CaZn2PSb (Pmmm)

CaZn2PSb was built from CaZn2PAs (P2/m; itself a randomly generated crystal) by replacing As by Sb.

We optimised the atoms and lattice with plane-wave PBEsol in VASP, keeping the symmetry. For comparison we relaxed it with the machine-learned potential PET-MAD-S 1.6.

Computing times, on virtual CPUs of a shared server
Method | k-points | One run
PBEsol (VASP) | 9×10×7 | 3.4 min on 1 CPU
PET-MAD-S 1.6 | n/a | under 1 s on 1 CPU
One run is the wall time to compute the 5-atom cell from scratch, at fixed geometry with those k-points, plus any analysis of its bands, orbitals and charges, which differs between methods.

The cell's proportions changed by 36% as it relaxed. A machine-learned potential finds that this structure, once disturbed, distorts and gains at least 21 meV per atom. The density of states is a broadened average over interpolated bands, and can be 20% or more from the value at the Fermi level itself. The formation energy's elemental references include orthorhombic P.

data_CaZn2PSb
_symmetry_space_group_name_H-M 'Pmmm'
_symmetry_Int_Tables_number 47
_cell_length_a 3.752
_cell_length_b 5.362
_cell_length_c 5.506
_cell_angle_alpha 90
_cell_angle_beta 90
_cell_angle_gamma 90
loop_
_atom_site_label
_atom_site_fract_x
_atom_site_fract_y
_atom_site_fract_z
P1 0 0.5 0.5
Ca1 0 0.5 0
Zn1 0.5 0.2266 0.5
Sb1 0.5 0 0

At 0 K, PET-MAD-S 1.6 finds it unstable, with imaginary vibration at the zone centre (down to 34i cm⁻¹).

Method | Formation energy (eV/atom) | Volume per atom (Å³) | Bulk modulus (GPa) | Density of states at E_F (states/eV per atom)
PBEsol | −0.384 | 22.15 | n/a | 0.20
PET-MAD-S 1.6 | −0.490 | 22.69 | 56 | n/a

It has no band gap in PBEsol. Local-orbital PBE in the program CP2K has no result, as its relaxation didn't settle in 14 steps.